Relaxed structures from a DFT study of these cases:
- tetrakis(dimethylamido)zirconium adsorbed on a full inhibitor layer of aniline (bound by aniline → C6H6N* + ½ H2; 4.5 per nm²) on bare TiN(100)
- the reaction Zr(NMe2)4 → C8H23N4Zr* + H* (by C-H scission, on the surface's metal atoms; Zr(NMe2)4 = tetrakis(dimethylamido)zirconium) at a full inhibitor layer of aniline (bound by aniline → C6H6N* + ½ H2; 4.5 per nm²) on bare TiN(100)
- the reaction [C6H6N]* + Zr(NMe2)4 → NMe2* + [C6H6N]Zr(NMe2)3 (Zr(NMe2)4 = tetrakis(dimethylamido)zirconium) at a full inhibitor layer of aniline (bound by aniline → C6H6N* + ½ H2; 4.5 per nm²) on bare TiN(100)
- tetrakis(dimethylamido)zirconium adsorbed on a full inhibitor layer of aniline (bound by aniline → C6H6N* + ½ H2; 4.5 per nm²), less one molecule per cell, on bare TiN(100)
- the reaction [C6H6N]* + Zr(NMe2)4 → NMe2* + [C6H6N]Zr(NMe2)3* (Zr(NMe2)4 = tetrakis(dimethylamido)zirconium) at a full inhibitor layer of aniline (bound by aniline → C6H6N* + ½ H2; 4.5 per nm²), less one molecule per cell, on bare TiN(100)

They can include metastable forms and reference structures, such as a clean host or a free molecule. Learned potentials proposed many of the starting structures, and made any amorphous part.

A slab (C50H66N91Ti80Zr), relaxed in r2SCAN+rVV10 with the first 80 atoms held:
288
Lattice="13.3585 0 0 0 13.3585 0 0 0 32.5" pbc="T T F"
N 0 0 6
N 6.679 0 6
Ti 4.676 0.668 6
Ti 11.355 0.668 6
N 2.672 1.336 6
N 9.351 1.336 6
Ti 0.668 2.004 6
Ti 7.347 2.004 6
N 5.343 2.672 6
N 12.023 2.672 6
Ti 3.34 3.34 6
Ti 10.019 3.34 6
N 1.336 4.008 6
N 8.015 4.008 6
Ti 6.011 4.676 6
Ti 12.691 4.676 6
N 4.008 5.343 6
N 10.687 5.343 6
Ti 2.004 6.011 6
Ti 8.683 6.011 6
N 0 6.679 6
N 6.679 6.679 6
Ti 4.676 7.347 6
Ti 11.355 7.347 6
N 2.672 8.015 6
N 9.351 8.015 6
Ti 0.668 8.683 6
Ti 7.347 8.683 6
N 5.343 9.351 6
N 12.023 9.351 6
Ti 3.34 10.019 6
Ti 10.019 10.019 6
N 1.336 10.687 6
N 8.015 10.687 6
Ti 6.011 11.355 6
Ti 12.691 11.355 6
N 4.008 12.023 6
N 10.687 12.023 6
Ti 2.004 12.691 6
Ti 8.683 12.691 6
Ti 0 0 8.112
Ti 6.679 0 8.112
N 4.676 0.668 8.112
N 11.355 0.668 8.112
Ti 2.672 1.336 8.112
Ti 9.351 1.336 8.112
N 0.668 2.004 8.112
N 7.347 2.004 8.112
Ti 5.343 2.672 8.112
Ti 12.023 2.672 8.112
N 3.34 3.34 8.112
N 10.019 3.34 8.112
Ti 1.336 4.008 8.112
Ti 8.015 4.008 8.112
N 6.011 4.676 8.112
N 12.691 4.676 8.112
Ti 4.008 5.343 8.112
Ti 10.687 5.343 8.112
N 2.004 6.011 8.112
N 8.683 6.011 8.112
Ti 0 6.679 8.112
Ti 6.679 6.679 8.112
N 4.676 7.347 8.112
N 11.355 7.347 8.112
Ti 2.672 8.015 8.112
Ti 9.351 8.015 8.112
N 0.668 8.683 8.112
N 7.347 8.683 8.112
Ti 5.343 9.351 8.112
Ti 12.023 9.351 8.112
N 3.34 10.019 8.112
N 10.019 10.019 8.112
Ti 1.336 10.687 8.112
Ti 8.015 10.687 8.112
N 6.011 11.355 8.112
N 12.691 11.355 8.112
Ti 4.008 12.023 8.112
Ti 10.687 12.023 8.112
N 2.004 12.691 8.112
N 8.683 12.691 8.112
N 13.355 0.007 10.241
Ti 4.685 0.656 10.228
Ti 11.343 0.666 10.234
N 2.677 1.332 10.249
N 9.35 1.332 10.239
Ti 0.687 2.026 10.213
Ti 7.358 1.991 10.235
N 5.342 2.677 10.241
N 12.018 2.679 10.242
Ti 3.317 3.345 10.228
Ti 9.99 3.358 10.227
Ti 6.056 4.691 10.229
Ti 12.724 4.688 10.224
N 4.01 5.344 10.247
N 10.688 5.344 10.249
Ti 1.967 6.012 10.227
Ti 8.649 6.005 10.224
Ti 4.701 7.336 10.227
Ti 11.386 7.329 10.224
N 2.681 8.009 10.248
N 9.36 8.01 10.238
Ti 0.676 8.675 10.223
Ti 7.348 8.678 10.233
N 5.338 9.359 10.241
N 12.016 9.352 10.238
Ti 3.308 10.031 10.234
Ti 9.983 10.038 10.219
Ti 12.728 11.34 10.214
Ti 6.055 11.365 10.235
N 4.014 12.02 10.25
N 10.687 12.024 10.244
Ti 1.994 12.686 10.225
Ti 8.643 12.685 10.22
N 6.672 0.005 10.26
N 1.339 4.012 10.254
N 8.017 4 10.257
N 0.002 6.683 10.256
N 6.681 6.686 10.261
N 1.338 10.683 10.252
N 8.016 10.682 10.254
Ti 5.35 2.661 12.22
Ti 12.036 2.658 12.226
Ti 4.012 5.352 12.238
Ti 9.351 8.024 12.215
Ti 5.359 9.344 12.224
Ti 12.035 9.358 12.223
Ti 3.987 12.029 12.249
Ti 10.689 12.031 12.228
Ti 13.35 13.351 12.234
N 4.644 0.67 12.33
Ti 2.648 1.349 12.289
Ti 9.348 1.333 12.256
N 0.655 1.993 12.285
N 7.342 1.988 12.317
N 3.364 3.345 12.342
N 10.038 3.339 12.328
N 6.014 4.678 12.34
N 12.674 4.674 12.322
Ti 10.694 5.337 12.26
N 8.705 6.018 12.332
N 4.661 7.353 12.344
N 11.347 7.366 12.328
Ti 2.663 8.022 12.255
N 0.669 8.671 12.297
N 7.358 8.683 12.334
N 10.036 10.018 12.339
N 6.011 11.353 12.341
N 12.673 11.367 12.344
N 1.999 12.694 12.337
N 8.692 12.7 12.32
N 11.358 0.669 12.388
N 2.018 6.02 12.352
N 3.351 10.026 12.355
Ti 1.373 4.026 12.477
Ti 8.038 3.997 12.501
Ti 6.668 6.67 12.514
Ti 13.33 6.69 12.522
Ti 1.34 10.685 12.492
Ti 6.651 13.342 12.516
Ti 8.058 10.678 12.551
H 9.925 1.958 14.284
H 10.627 6.429 14.34
H 3.199 8.884 14.425
N 6.486 0.11 14.498
N 1.265 3.816 14.456
N 8.004 3.845 14.473
H 4.925 4.792 14.464
N 13.292 6.635 14.502
N 6.684 6.821 14.512
N 1.103 10.539 14.455
N 8.125 10.789 14.504
H 3.174 1.968 14.626
H 9.975 8.828 14.663
H 5.372 11.038 14.675
H 7.599 11.635 14.739
H 6.958 0.955 14.814
H 0.548 4.446 14.806
H 7.314 7.555 14.828
H 0.37 11.156 14.792
H 7.42 4.571 14.879
H 0.843 6.832 14.917
C 2.187 1.634 14.951
C 1.142 2.584 15.037
C 9.28 1.887 15.159
C 11.07 5.922 15.194
C 2.509 8.729 15.254
C 8.36 2.928 15.419
C 5.096 5.223 15.447
C 12.452 6.068 15.428
C 1.419 9.612 15.405
H 2.841 12.999 15.41
C 2.026 0.35 15.469
C 5.111 11.708 15.487
C 5.636 13.017 15.489
C 6.033 6.271 15.587
C 9.649 9.235 15.618
C 8.696 10.273 15.642
C 13.301 2.19 15.668
H 10.21 0.084 15.844
H 12.493 2.911 15.762
H 9.169 5.357 15.968
C 9.533 0.893 16.097
H 3.705 7.185 16.123
C 0.836 13.34 16.084
C 13.163 0.916 16.19
C 10.233 5.373 16.156
C 2.844 7.825 16.256
H 3.714 3.891 16.386
C 4.439 4.682 16.544
H 0.742 12.36 16.531
C 5.314 0.48 16.589
H 5.671 1.503 16.594
C 0.664 9.505 16.594
H 4.053 10.199 16.575
C 4.398 11.224 16.579
H 12.245 0.653 16.703
C 7.816 2.985 16.723
C 12.947 5.587 16.661
H 10.977 7.985 16.737
H 13.147 10.136 16.717
C 10.233 8.769 16.79
H 0.65 5.677 16.862
C 6.291 6.728 16.9
C 8.341 10.796 16.906
H 7.599 11.587 16.949
H 7.141 3.799 16.97
H 7.013 7.528 17.042
C 8.933 0.934 17.349
C 10.741 4.882 17.349
C 2.11 7.764 17.433
C 12.11 4.991 17.588
C 1.009 8.608 17.586
C 8.104 2.011 17.66
C 4.143 12.032 17.679
C 4.591 13.351 17.663
H 1.78 3.501 17.834
C 4.7 5.156 17.825
H 12.16 11.922 17.864
H 1.787 1.738 18.003
C 5.635 6.179 17.988
C 9.872 9.301 18.023
H 9.11 0.146 18.069
H 10.083 4.426 18.076
C 8.918 10.316 18.067
H 2.388 7.063 18.21
H 4.375 0.651 18.498
H 12.537 4.585 18.499
H 0.405 8.557 18.486
H 3.602 11.639 18.53
H 7.646 2.073 18.642
C 1.91 2.674 18.551
H 1.219 11.757 18.616
H 4.183 4.738 18.681
H 11.068 12.906 18.842
H 2.95 2.725 18.915
H 10.327 8.927 18.931
C 11.95 12.262 18.892
H 5.851 6.561 18.979
H 8.617 10.738 19.021
H 11.681 11.361 19.466
N 13.066 12.968 19.471
N 0.966 2.761 19.637
C 0.876 12.123 19.593
H 0.971 4.879 19.811
H 1.71 12.675 20.041
H 9.6 3.318 20.057
H 0.685 11.242 20.226
C 1.136 3.971 20.414
H 11.146 4.124 20.371
Zr 13.049 1.4 20.5
H 9.394 0.877 20.605
C 10.466 3.351 20.735
N 11.133 2.074 20.804
H 2.148 4.045 20.844
H 10.783 0.064 21.337
C 10.254 1.026 21.277
H 0.428 4.004 21.252
H 2.496 1.255 21.58
H 10.093 3.667 21.721
N 0.553 1.043 22.349
H 9.857 1.24 22.281
C 1.989 1 22.516
H 2.34 0.003 22.826
H 2.332 1.714 23.28
H 12.142 0.824 23.456
C 13.225 0.779 23.592
H 0.112 13.141 23.993
H 0.132 1.512 24.37

A slab (C50H66N91Ti80Zr), relaxed in r2SCAN+rVV10 with the first 80 atoms held:
288
Lattice="13.3585 0 0 0 13.3585 0 0 0 32.5" pbc="T T F"
N 0 0 6
N 6.679 0 6
Ti 4.676 0.668 6
Ti 11.355 0.668 6
N 2.672 1.336 6
N 9.351 1.336 6
Ti 0.668 2.004 6
Ti 7.347 2.004 6
N 5.343 2.672 6
N 12.023 2.672 6
Ti 3.34 3.34 6
Ti 10.019 3.34 6
N 1.336 4.008 6
N 8.015 4.008 6
Ti 6.011 4.676 6
Ti 12.691 4.676 6
N 4.008 5.343 6
N 10.687 5.343 6
Ti 2.004 6.011 6
Ti 8.683 6.011 6
N 0 6.679 6
N 6.679 6.679 6
Ti 4.676 7.347 6
Ti 11.355 7.347 6
N 2.672 8.015 6
N 9.351 8.015 6
Ti 0.668 8.683 6
Ti 7.347 8.683 6
N 5.343 9.351 6
N 12.023 9.351 6
Ti 3.34 10.019 6
Ti 10.019 10.019 6
N 1.336 10.687 6
N 8.015 10.687 6
Ti 6.011 11.355 6
Ti 12.691 11.355 6
N 4.008 12.023 6
N 10.687 12.023 6
Ti 2.004 12.691 6
Ti 8.683 12.691 6
Ti 0 0 8.112
Ti 6.679 0 8.112
N 4.676 0.668 8.112
N 11.355 0.668 8.112
Ti 2.672 1.336 8.112
Ti 9.351 1.336 8.112
N 0.668 2.004 8.112
N 7.347 2.004 8.112
Ti 5.343 2.672 8.112
Ti 12.023 2.672 8.112
N 3.34 3.34 8.112
N 10.019 3.34 8.112
Ti 1.336 4.008 8.112
Ti 8.015 4.008 8.112
N 6.011 4.676 8.112
N 12.691 4.676 8.112
Ti 4.008 5.343 8.112
Ti 10.687 5.343 8.112
N 2.004 6.011 8.112
N 8.683 6.011 8.112
Ti 0 6.679 8.112
Ti 6.679 6.679 8.112
N 4.676 7.347 8.112
N 11.355 7.347 8.112
Ti 2.672 8.015 8.112
Ti 9.351 8.015 8.112
N 0.668 8.683 8.112
N 7.347 8.683 8.112
Ti 5.343 9.351 8.112
Ti 12.023 9.351 8.112
N 3.34 10.019 8.112
N 10.019 10.019 8.112
Ti 1.336 10.687 8.112
Ti 8.015 10.687 8.112
N 6.011 11.355 8.112
N 12.691 11.355 8.112
Ti 4.008 12.023 8.112
Ti 10.687 12.023 8.112
N 2.004 12.691 8.112
N 8.683 12.691 8.112
N 13.354 0.005 10.247
Ti 4.686 0.652 10.227
Ti 11.361 0.668 10.241
N 2.675 1.333 10.249
N 9.354 1.331 10.237
Ti 0.673 2.02 10.219
Ti 7.356 2.001 10.227
N 5.342 2.676 10.241
Ti 3.321 3.346 10.226
Ti 10 3.357 10.234
N 1.341 4.012 10.25
Ti 6.056 4.692 10.227
Ti 12.72 4.681 10.236
N 4.011 5.345 10.245
N 10.688 5.342 10.25
Ti 1.968 6.015 10.224
Ti 8.649 6 10.23
Ti 4.703 7.334 10.224
Ti 11.382 7.326 10.222
N 2.681 8.011 10.244
N 9.357 8.008 10.242
Ti 0.673 8.676 10.219
Ti 7.349 8.68 10.234
N 5.337 9.357 10.241
N 12.014 9.353 10.237
Ti 3.309 10.034 10.236
Ti 9.983 10.034 10.22
Ti 12.729 11.349 10.225
Ti 6.051 11.361 10.229
N 10.687 12.024 10.244
Ti 1.981 12.688 10.233
Ti 8.642 12.681 10.218
N 6.672 0.006 10.254
N 12.019 2.679 10.253
N 8.021 4 10.259
N -0.001 6.681 10.254
N 6.682 6.686 10.262
N 1.337 10.683 10.253
N 8.015 10.68 10.254
N 4.009 12.021 10.251
Ti 9.347 1.337 12.235
Ti 5.346 2.661 12.22
Ti 4.018 5.35 12.238
Ti 2.665 8.014 12.246
Ti 9.349 8.024 12.221
Ti 5.355 9.344 12.224
Ti 12.033 9.358 12.221
Ti 10.682 12.025 12.227
N 4.643 0.672 12.322
Ti 2.644 1.358 12.279
N 0.658 1.999 12.266
N 7.348 1.996 12.308
Ti 12.05 2.651 12.271
N 3.368 3.34 12.337
N 10.037 3.332 12.345
N 6.013 4.678 12.334
N 12.684 4.679 12.341
Ti 10.694 5.33 12.262
N 2.019 6.027 12.342
N 8.702 6.014 12.338
N 4.661 7.352 12.341
N 11.341 7.364 12.322
N 0.668 8.669 12.289
N 7.356 8.681 12.337
N 6.004 11.35 12.325
Ti 3.988 12.033 12.258
N 2.007 12.687 12.329
N 8.689 12.699 12.325
Ti 13.346 13.339 12.293
N 11.343 0.662 12.368
Ti 1.393 4.056 12.432
N 3.351 10.023 12.357
N 10.03 10.017 12.351
N 12.672 11.357 12.355
Ti 8.034 3.99 12.515
Ti 6.665 6.669 12.518
Ti 13.322 6.701 12.513
Ti 1.345 10.673 12.486
Ti 6.654 13.339 12.477
Ti 8.046 10.679 12.553
H 10.611 6.358 14.329
N 6.476 0.11 14.449
H 9.617 1.757 14.399
H 4.838 4.81 14.438
H 3.232 8.873 14.428
N 7.982 3.884 14.49
N 1.439 4.049 14.495
N 13.268 6.744 14.498
N 6.663 6.791 14.517
N 1.113 10.507 14.455
N 7.995 10.79 14.504
H 0.775 4.783 14.73
H 5.051 11.218 14.739
H 7.439 11.626 14.715
H 7.048 0.89 14.767
H 7.476 4.693 14.842
H 9.92 8.94 14.774
H 0.315 11.047 14.765
C 1.845 1.718 14.912
H 2.919 1.896 14.914
C 0.97 2.835 14.876
H 0.785 7.057 14.916
H 7.313 7.501 14.852
C 1.344 0.429 15.036
C 13.322 0.212 15.114
C 12.947 2.608 15.139
H 2.021 12.944 15.074
C 12.471 1.319 15.241
C 11.081 5.942 15.217
C 9.021 1.844 15.307
H 12.28 3.459 15.26
C 2.58 8.762 15.294
H 12.917 12.584 15.302
H 11.42 1.16 15.436
C 5.023 5.227 15.424
C 1.475 9.626 15.434
C 4.762 12.025 15.409
C 5.462 13.247 15.353
C 8.238 2.998 15.498
C 12.445 6.202 15.455
C 5.989 6.244 15.582
C 9.383 9.177 15.692
C 8.376 10.162 15.663
H 9.219 5.274 15.998
H 9.703 13.324 16.091
C 10.273 5.385 16.199
H 3.844 7.306 16.209
C 5.132 0.874 16.303
C 9.151 0.877 16.298
H 5.646 1.829 16.261
H 3.592 3.932 16.334
C 2.973 7.929 16.335
C 3.849 11.783 16.433
C 4.349 4.688 16.511
H 3.374 10.813 16.499
C 12.948 5.853 16.728
C 0.767 9.576 16.654
C 7.719 3.199 16.799
H 13.27 10.231 16.793
H 0.637 6.037 16.936
C 6.256 6.673 16.902
H 10.568 7.858 16.889
C 9.764 8.582 16.888
C 7.765 10.507 16.889
H 6.987 11.264 16.888
H 7.151 4.101 17
H 6.997 7.452 17.058
C 4.201 0.631 17.294
H 11.379 11.042 17.301
C 10.79 5.027 17.435
C 3.557 12.756 17.38
C 8.573 1.065 17.546
C 2.276 7.911 17.535
H 11.661 12.787 17.503
H 0.914 2.672 17.722
C 12.138 5.277 17.689
C 1.161 8.737 17.677
C 7.892 2.256 17.794
C 4.625 5.127 17.801
H 11.801 2.126 17.938
H 3.981 1.415 18.011
C 5.588 6.121 17.981
C 11.349 11.876 18.022
C 9.133 8.915 18.081
C 8.131 9.883 18.069
H 10.151 4.579 18.187
H 2.832 12.563 18.164
H 8.662 0.304 18.311
H 2.595 7.262 18.34
H 10.29 11.985 18.304
H 4.098 4.707 18.649
H 12.566 5.015 18.65
H 0.586 8.722 18.596
C 1.008 2.412 18.786
H 7.458 2.437 18.771
H 2.013 2.015 18.944
C 12.018 1.906 18.992
H 5.817 6.48 18.979
H 9.428 8.435 19.006
H 7.631 10.16 18.991
N 0.019 1.443 19.191
N 12.195 11.638 19.168
H 11.294 1.142 19.312
H 11.889 9.545 19.265
H 0.921 3.349 19.361
H 11.8 2.817 19.572
H 3.406 10.859 19.666
H 1.799 10.173 19.917
C 11.808 10.446 19.891
Zr 0.067 12.987 20.135
H 10.766 10.495 20.246
C 2.522 10.881 20.323
N 1.942 12.198 20.404
H 3.738 13.331 20.37
H 12.449 10.298 20.768
C 2.845 13.167 20.992
H 2.349 0.783 21.111
H 2.845 10.52 21.312
H 11.604 1.627 21.742
H 3.186 12.858 21.992
N 12.711 13.23 22.068
C 11.858 0.933 22.547
H 0.361 11.523 22.768
H 10.914 0.546 22.963
C 13.048 12.307 23.129
H 12.342 1.518 23.344
H 12.154 11.816 23.548
H 0.197 12.814 23.965

A slab (C50H66N91Ti80Zr), relaxed in r2SCAN+rVV10 with the first 80 atoms held:
288
Lattice="13.3585 0 0 0 13.3585 0 0 0 32.5" pbc="T T F"
N 0 0 6
N 6.679 0 6
Ti 4.676 0.668 6
Ti 11.355 0.668 6
N 2.672 1.336 6
N 9.351 1.336 6
Ti 0.668 2.004 6
Ti 7.347 2.004 6
N 5.343 2.672 6
N 12.023 2.672 6
Ti 3.34 3.34 6
Ti 10.019 3.34 6
N 1.336 4.008 6
N 8.015 4.008 6
Ti 6.011 4.676 6
Ti 12.691 4.676 6
N 4.008 5.343 6
N 10.687 5.343 6
Ti 2.004 6.011 6
Ti 8.683 6.011 6
N 0 6.679 6
N 6.679 6.679 6
Ti 4.676 7.347 6
Ti 11.355 7.347 6
N 2.672 8.015 6
N 9.351 8.015 6
Ti 0.668 8.683 6
Ti 7.347 8.683 6
N 5.343 9.351 6
N 12.023 9.351 6
Ti 3.34 10.019 6
Ti 10.019 10.019 6
N 1.336 10.687 6
N 8.015 10.687 6
Ti 6.011 11.355 6
Ti 12.691 11.355 6
N 4.008 12.023 6
N 10.687 12.023 6
Ti 2.004 12.691 6
Ti 8.683 12.691 6
Ti 0 0 8.112
Ti 6.679 0 8.112
N 4.676 0.668 8.112
N 11.355 0.668 8.112
Ti 2.672 1.336 8.112
Ti 9.351 1.336 8.112
N 0.668 2.004 8.112
N 7.347 2.004 8.112
Ti 5.343 2.672 8.112
Ti 12.023 2.672 8.112
N 3.34 3.34 8.112
N 10.019 3.34 8.112
Ti 1.336 4.008 8.112
Ti 8.015 4.008 8.112
N 6.011 4.676 8.112
N 12.691 4.676 8.112
Ti 4.008 5.343 8.112
Ti 10.687 5.343 8.112
N 2.004 6.011 8.112
N 8.683 6.011 8.112
Ti 0 6.679 8.112
Ti 6.679 6.679 8.112
N 4.676 7.347 8.112
N 11.355 7.347 8.112
Ti 2.672 8.015 8.112
Ti 9.351 8.015 8.112
N 0.668 8.683 8.112
N 7.347 8.683 8.112
Ti 5.343 9.351 8.112
Ti 12.023 9.351 8.112
N 3.34 10.019 8.112
N 10.019 10.019 8.112
Ti 1.336 10.687 8.112
Ti 8.015 10.687 8.112
N 6.011 11.355 8.112
N 12.691 11.355 8.112
Ti 4.008 12.023 8.112
Ti 10.687 12.023 8.112
N 2.004 12.691 8.112
N 8.683 12.691 8.112
N -0.001 0.003 10.247
Ti 4.696 0.654 10.221
Ti 11.366 0.657 10.247
N 2.677 1.334 10.247
N 9.359 1.327 10.243
Ti 0.671 2.025 10.219
Ti 7.361 2 10.224
N 5.342 2.676 10.237
Ti 3.32 3.35 10.223
Ti 10.005 3.352 10.236
Ti 6.061 4.684 10.22
Ti 12.716 4.684 10.231
N 4.008 5.343 10.238
Ti 1.958 6.015 10.212
Ti 8.647 5.997 10.228
Ti 4.702 7.332 10.212
Ti 11.38 7.336 10.228
N 2.676 8.012 10.231
N 9.357 8.007 10.243
Ti 0.66 8.684 10.228
Ti 7.35 8.674 10.226
N 5.338 9.357 10.236
N 12.011 9.354 10.249
Ti 3.312 10.034 10.217
Ti 9.991 10.037 10.236
Ti 12.72 11.344 10.238
Ti 6.049 11.368 10.225
N 4.01 12.024 10.244
Ti 1.979 12.687 10.228
Ti 8.65 12.675 10.23
N 6.679 0.005 10.258
N 12.019 2.677 10.255
N 1.338 4.014 10.253
N 8.025 3.999 10.256
N 10.686 5.344 10.253
N 6.679 6.682 10.256
N 13.353 6.687 10.256
N 1.336 10.684 10.25
N 8.013 10.677 10.259
N 10.686 12.022 10.255
Ti 9.363 1.338 12.23
Ti 5.355 2.657 12.215
Ti 4.013 5.344 12.217
Ti 2.665 8.014 12.217
Ti 9.341 8.014 12.225
Ti 5.339 9.339 12.217
Ti 4.004 12.04 12.239
N 4.652 0.673 12.332
Ti 2.656 1.358 12.261
N 0.677 1.997 12.269
N 7.36 2 12.306
Ti 12.06 2.647 12.281
N 3.372 3.339 12.328
N 6.004 4.671 12.32
Ti 10.696 5.332 12.25
N 2.024 6.031 12.318
N 8.692 6.014 12.338
N 4.644 7.35 12.316
N 0.673 8.686 12.317
N 7.338 8.659 12.316
Ti 12.026 9.367 12.256
N 3.362 10.016 12.328
N 5.992 11.364 12.324
Ti 10.674 12.02 12.272
N 2.014 12.698 12.323
N 8.691 12.687 12.349
Ti 13.355 13.342 12.289
N 11.351 0.664 12.37
N 10.036 3.331 12.365
Ti 1.334 4.083 12.432
N 12.684 4.694 12.354
N 11.331 7.354 12.352
N 10.011 10.009 12.357
N 12.687 11.357 12.355
Ti 8.043 3.987 12.533
Ti 6.639 6.662 12.494
Ti 1.38 10.678 12.486
Ti 7.993 10.653 12.509
Ti 6.668 13.354 12.499
Ti 13.319 6.715 12.558
H 3.122 8.586 14.432
N 6.619 0.257 14.477
N 1.601 4.038 14.471
N 7.948 4.008 14.494
H 4.895 4.559 14.462
N 6.471 6.747 14.488
N 0.071 6.807 14.505
N 7.731 10.568 14.48
N 1.425 10.674 14.455
H 9.204 8.312 14.571
H 7.235 1.023 14.741
H 9.629 1.935 14.734
H 2.588 4.155 14.678
H 7.43 4.859 14.713
H 9.749 11.352 14.734
H 5.003 11.49 14.703
H 11.222 12.369 14.695
H 10.887 6.051 14.803
H 0.966 7.212 14.777
H 7.054 7.507 14.836
H 12.543 10.18 14.807
H 7.264 11.428 14.764
H 0.868 11.452 14.78
C 1.161 2.826 14.876
H 11.004 9.283 14.894
C 13.116 2.607 14.961
H 12.46 3.473 14.973
C 0.125 0.219 15.137
C 12.624 1.327 15.083
C 2.026 1.721 15.099
C 1.506 0.443 15.223
H 11.558 1.169 15.151
H 3.1 1.876 15.177
C 4.943 5.077 15.418
C 2.618 8.776 15.38
C 10.503 11.842 15.362
H 13.059 12.609 15.377
H 2.187 12.973 15.381
C 5.759 6.223 15.537
C 8.785 8.634 15.524
C 11.756 9.821 15.491
C 1.771 9.889 15.515
C 4.946 12.198 15.53
C 5.765 13.343 15.519
C 11.56 5.712 15.593
C 12.906 6.102 15.559
C 7.989 9.792 15.578
C 9.213 2.296 15.674
C 8.315 3.379 15.652
H 9.966 12.62 15.914
H 12.227 9.079 16.137
N 11.161 10.906 16.243
H 3.556 7.116 16.319
H 3.74 3.611 16.426
C 4.33 4.514 16.533
C 2.933 7.983 16.47
C 0.363 5.729 16.647
H 1.409 5.997 16.623
H 9.777 7.067 16.586
C 5.728 0.825 16.653
H 6.349 1.716 16.665
H 10.012 4.733 16.694
C 11.058 4.992 16.671
C 9.132 7.93 16.666
H 3.641 10.949 16.669
C 4.196 11.875 16.654
C 5.881 6.786 16.827
C 1.294 10.183 16.811
H 10.404 0.987 16.887
C 9.672 1.783 16.879
C 7.841 3.846 16.899
H 7.143 4.671 16.915
H 6.466 7.688 16.943
C 7.49 10.15 16.851
H 6.826 11.003 16.921
H 0.652 11.047 16.959
H 12.259 0.217 17.675
C 4.94 0.516 17.747
C 11.876 4.626 17.73
C 13.218 5.001 17.707
C 2.454 8.284 17.738
H 8.191 12.55 17.68
C 4.492 5.067 17.798
C 4.175 12.708 17.765
C 5.278 6.212 17.929
C 8.684 8.341 17.914
C 1.637 9.4 17.897
H 12.392 8.245 17.966
C 7.845 9.452 17.992
C 9.242 2.296 18.094
C 8.301 3.32 18.092
H 0.59 0.142 18.166
Zr 11.036 10.989 18.348
C 12.915 0.004 18.524
H 0.521 4.718 18.519
H 4.939 1.183 18.602
H 11.469 4.059 18.558
H 2.707 7.652 18.58
H 3.581 12.445 18.632
H 4.02 4.612 18.659
H 8.96 7.788 18.802
C 8.268 12.601 18.767
H 5.411 6.675 18.901
H 11.3 7.229 18.909
H 1.249 9.661 18.874
H 8.07 0.283 19.048
H 9.64 1.896 19.018
H 7.933 3.731 19.026
C 11.973 8.097 18.964
H 7.456 9.772 18.952
N 12.686 12.032 19.04
H 7.449 11.997 19.189
N 9.57 12.17 19.228
H 12.725 0.779 19.286
N 11.29 9.278 19.442
H 12.811 7.816 19.621
H 1.242 11.839 19.916
C 0.173 11.765 20.176
H 13.344 10.762 20.567
C 9.771 12.544 20.614
H 9.669 0.272 20.759
H 10.072 8.217 20.803
C 10.761 9.075 20.771
H 10.77 12.262 20.958
H 0.001 12.486 20.994
H 10.211 9.953 21.117
H 9.036 12.066 21.282
H 11.561 8.867 21.499
